Relaxed structures from a DFT study of the Σ7 (321)[-111] symmetric tilt grain boundary in fcc Rh

They can include metastable forms and reference structures, such as a clean host or a free molecule. Learned potentials proposed many of the starting structures, and made any amorphous part.

One form of the boundary (Rh48), relaxed in r2SCAN:
{"group": "P2_1/c", "cell": {"a": 4.655, "b": 24.875, "c": 6.583, "beta": 118.13}, "sites": [["Rh", "4e", 0.034, 0.113, 0.6762], ["Rh", "4e", 0.0372, 0.6735, 0.1843], ["Rh", "4e", 0.1057, 0.7289, 0.5471], ["Rh", "4e", 0.1057, 0.0504, 0.0358], ["Rh", "4e", 0.1803, 0.5108, 0.8942], ["Rh", "4e", 0.2502, 0.5715, 0.2496], ["Rh", "4e", 0.2883, 0.216, 0.7791], ["Rh", "4e", 0.3241, 0.1525, 0.1086], ["Rh", "4e", 0.3242, 0.6316, 0.6092], ["Rh", "4e", 0.3929, 0.0918, 0.4644], ["Rh", "4e", 0.4085, 0.6946, 0.9709], ["Rh", "4e", 0.4615, 0.0302, 0.821]]}

One form of the boundary (Rh48), relaxed in r2SCAN:
{"group": "P2_1/c", "cell": {"a": 4.655, "b": 24.876, "c": 6.583, "beta": 118.13}, "sites": [["Rh", "4e", 0.0385, 0.0302, 0.1789], ["Rh", "4e", 0.0915, 0.6946, 0.0291], ["Rh", "4e", 0.1071, 0.0918, 0.5356], ["Rh", "4e", 0.1758, 0.6316, 0.3908], ["Rh", "4e", 0.1759, 0.1525, 0.8914], ["Rh", "4e", 0.2117, 0.216, 0.2209], ["Rh", "4e", 0.2498, 0.5715, 0.7504], ["Rh", "4e", 0.3197, 0.5108, 0.1058], ["Rh", "4e", 0.3943, 0.7289, 0.4529], ["Rh", "4e", 0.3943, 0.0504, 0.9642], ["Rh", "4e", 0.4628, 0.6735, 0.8158], ["Rh", "4e", 0.466, 0.113, 0.3238]]}

One form of the boundary (Rh48), relaxed in r2SCAN:
{"group": "P2_1/c", "cell": {"a": 4.655, "b": 24.876, "c": 6.583, "beta": 118.13}, "sites": [["Rh", "4e", 0.034, 0.613, 0.6762], ["Rh", "4e", 0.0372, 0.1735, 0.1842], ["Rh", "4e", 0.1057, 0.2289, 0.5471], ["Rh", "4e", 0.1057, 0.5504, 0.0358], ["Rh", "4e", 0.1803, 0.0108, 0.8942], ["Rh", "4e", 0.2502, 0.0715, 0.2496], ["Rh", "4e", 0.2883, 0.716, 0.7791], ["Rh", "4e", 0.3241, 0.6525, 0.1086], ["Rh", "4e", 0.3242, 0.1316, 0.6092], ["Rh", "4e", 0.3929, 0.5918, 0.4644], ["Rh", "4e", 0.4085, 0.1946, 0.9709], ["Rh", "4e", 0.4615, 0.5302, 0.8211]]}

One form of the boundary (Rh48), relaxed in r2SCAN:
{"group": "P2_1/m", "cell": {"a": 4.655, "b": 25.113, "c": 6.009, "beta": 104.96}, "sites": [["Rh", "2e", 0.1442, 0.25, 0.174], ["Rh", "2e", 0.43, 0.75, 0.0421], ["Rh", "4f", 0.0005, 0.0707, 0.2493], ["Rh", "4f", 0.0027, 0.7038, 0.2502], ["Rh", "4f", 0.1416, 0.5305, 0.1793], ["Rh", "4f", 0.1468, 0.1094, 0.6755], ["Rh", "4f", 0.149, 0.6745, 0.6834], ["Rh", "4f", 0.2872, 0.0087, 0.6082], ["Rh", "4f", 0.2897, 0.1512, 0.1103], ["Rh", "4f", 0.2912, 0.6315, 0.1064], ["Rh", "4f", 0.4265, 0.1947, 0.5359], ["Rh", "4f", 0.4278, 0.5917, 0.5364], ["Rh", "4f", 0.4288, 0.0504, 0.0349]]}

The boundary's supercell (Rh144), relaxed in r2SCAN:
144
Lattice="8.7772 -4.1051 0 2.1943 8.2103 0 0 0 24.8754" pbc="T T T"
Rh 4.927 -0.436 0.218
Rh 2.732 3.669 0.218
Rh 9.315 3.669 0.218
Rh 2.732 1.024 0.745
Rh 9.315 1.024 0.745
Rh 7.121 5.13 0.745
Rh 9.318 -1.617 1.25
Rh 7.124 2.488 1.249
Rh 4.93 6.594 1.249
Rh 0.551 -0.143 1.779
Rh 7.133 -0.143 1.779
Rh 4.939 3.962 1.779
Rh 7.133 -2.776 2.239
Rh 4.939 1.329 2.239
Rh 2.744 5.434 2.24
Rh 4.924 -1.333 2.758
Rh 2.73 2.773 2.759
Rh 9.312 2.773 2.758
Rh 2.767 0.151 3.282
Rh 9.351 0.151 3.282
Rh 7.156 4.256 3.282
Rh 0.556 1.674 3.813
Rh 7.139 1.674 3.813
Rh 4.944 5.78 3.813
Rh 7.019 -1.183 4.338
Rh 4.825 2.922 4.338
Rh 2.63 7.027 4.338
Rh 5.009 0.43 4.658
Rh 2.814 4.535 4.658
Rh 9.397 4.535 4.658
Rh 1.728 0.429 5.713
Rh 8.31 0.429 5.714
Rh 6.116 4.534 5.713
Rh 3.735 -1.187 6.036
Rh 1.54 2.918 6.035
Rh 8.124 2.918 6.036
Rh 6.05 -2.428 6.564
Rh 3.856 1.677 6.564
Rh 1.662 5.781 6.565
Rh 6.07 0.153 7.088
Rh 3.876 4.258 7.088
Rh 10.459 4.258 7.087
Rh 8.227 -1.33 7.615
Rh 6.033 2.775 7.614
Rh 3.838 6.88 7.615
Rh 1.66 1.331 8.134
Rh 8.243 1.331 8.134
Rh 6.049 5.436 8.134
Rh 3.855 -0.141 8.594
Rh 1.661 3.964 8.594
Rh 8.243 3.965 8.593
Rh 6.04 -1.613 9.124
Rh 3.846 2.492 9.124
Rh 10.428 2.493 9.124
Rh 8.231 -3.077 9.627
Rh 6.037 1.028 9.627
Rh 3.842 5.133 9.627
Rh 1.648 -0.433 10.155
Rh 8.231 -0.432 10.155
Rh 6.037 3.673 10.155
Rh 1.649 2.213 10.654
Rh 8.231 2.214 10.654
Rh 6.037 6.318 10.654
Rh 3.853 0.741 11.137
Rh 1.659 4.847 11.137
Rh 8.242 4.847 11.137
Rh 6.034 -0.737 11.674
Rh 3.84 3.368 11.674
Rh 10.423 3.368 11.674
Rh 8.239 -2.209 12.157
Rh 6.044 1.896 12.157
Rh 3.85 6.001 12.157
Rh 1.656 0.436 12.656
Rh 8.239 0.436 12.656
Rh 6.045 4.541 12.656
Rh 3.851 -1.024 13.183
Rh 1.656 3.081 13.183
Rh 8.239 3.081 13.183
Rh 6.042 -2.489 13.687
Rh 3.847 1.617 13.687
Rh 1.653 5.722 13.687
Rh 6.032 0.143 14.217
Rh 3.838 4.248 14.217
Rh 10.421 4.248 14.217
Rh 8.227 -1.329 14.677
Rh 6.033 2.776 14.677
Rh 3.839 6.881 14.677
Rh 1.659 1.333 15.196
Rh 8.242 1.333 15.196
Rh 6.048 5.438 15.196
Rh 3.816 -0.151 15.719
Rh 1.621 3.954 15.72
Rh 8.204 3.954 15.72
Rh 6.027 -1.675 16.251
Rh 3.833 2.431 16.251
Rh 10.416 2.431 16.251
Rh 8.342 -2.922 16.776
Rh 6.147 1.183 16.775
Rh 3.952 5.288 16.775
Rh 1.575 -0.43 17.095
Rh 8.157 -0.43 17.096
Rh 5.963 3.675 17.096
Rh 4.855 -0.429 18.151
Rh 2.661 3.676 18.151
Rh 9.244 3.676 18.151
Rh 2.848 1.187 18.473
Rh 9.431 1.187 18.473
Rh 7.237 5.292 18.473
Rh 9.31 -1.676 19.002
Rh 7.116 2.428 19.002
Rh 4.921 6.533 19.002
Rh 0.513 -0.153 19.525
Rh 7.095 -0.153 19.526
Rh 4.901 3.952 19.525
Rh 7.133 -2.775 20.052
Rh 4.938 1.33 20.052
Rh 2.744 5.435 20.053
Rh 4.923 -1.331 20.572
Rh 2.728 2.774 20.572
Rh 9.311 2.775 20.572
Rh 2.728 0.14 21.031
Rh 9.311 0.141 21.031
Rh 7.116 4.246 21.031
Rh 0.543 1.613 21.561
Rh 7.126 1.613 21.561
Rh 4.931 5.718 21.562
Rh 7.129 -1.028 22.065
Rh 4.935 3.077 22.065
Rh 2.741 7.182 22.065
Rh 4.935 0.432 22.593
Rh 2.74 4.537 22.593
Rh 9.323 4.538 22.593
Rh 4.934 -2.213 23.092
Rh 2.74 1.892 23.092
Rh 9.323 1.892 23.092
Rh 2.729 -0.741 23.575
Rh 9.312 -0.741 23.575
Rh 7.118 3.364 23.575
Rh 0.549 0.737 24.112
Rh 7.132 0.737 24.111
Rh 4.937 4.842 24.112
Rh 7.121 -1.896 24.595
Rh 4.927 2.209 24.595
Rh 2.733 6.314 24.595

The cleaved cell (Rh48, net moment 4.5 μB), relaxed in r2SCAN:
48
Lattice="4.3886 4.1051 0 -2.1943 4.1051 0 0 0 37.8754" pbc="T T F"
Rh -0.503 4.572 7.02
Rh 1.646 3.079 7.479
Rh 1.642 5.706 7.943
Rh 3.842 4.244 8.402
Rh -0.571 2.756 8.871
Rh -0.566 5.417 9.439
Rh 1.649 3.969 9.942
Rh 1.653 6.614 10.448
Rh -0.545 1.044 10.943
Rh -0.557 3.677 11.464
Rh 1.638 2.211 11.948
Rh 1.644 4.843 12.441
Rh 1.638 7.462 12.978
Rh -0.545 1.89 13.468
Rh -0.543 4.538 13.976
Rh 1.652 3.08 14.494
Rh 1.649 5.718 15.004
Rh 3.831 4.242 15.524
Rh -0.555 2.77 15.989
Rh -0.541 5.436 16.508
Rh 1.614 3.955 17.034
Rh 1.636 6.54 17.56
Rh -0.435 1.192 18.09
Rh -0.624 3.678 18.413
Rh 2.667 3.678 19.463
Rh 0.662 5.297 19.785
Rh 0.539 2.435 20.315
Rh -1.678 3.955 20.841
Rh 2.75 5.436 21.368
Rh 2.736 2.77 21.886
Rh 0.54 4.242 22.351
Rh 0.552 1.613 22.872
Rh -1.639 3.08 23.381
Rh 2.748 4.538 23.899
Rh 0.553 5.996 24.407
Rh 0.54 3.357 24.898
Rh 0.547 0.738 25.434
Rh 2.735 6.317 25.928
Rh 2.735 3.677 26.411
Rh 0.552 5.149 26.932
Rh 0.556 2.509 27.428
Rh -1.643 3.969 27.934
Rh 2.726 5.417 28.437
Rh 2.72 2.756 29.004
Rh 0.551 4.244 29.473
Rh 0.545 1.601 29.932
Rh -1.646 3.079 30.396
Rh 2.788 4.572 30.855
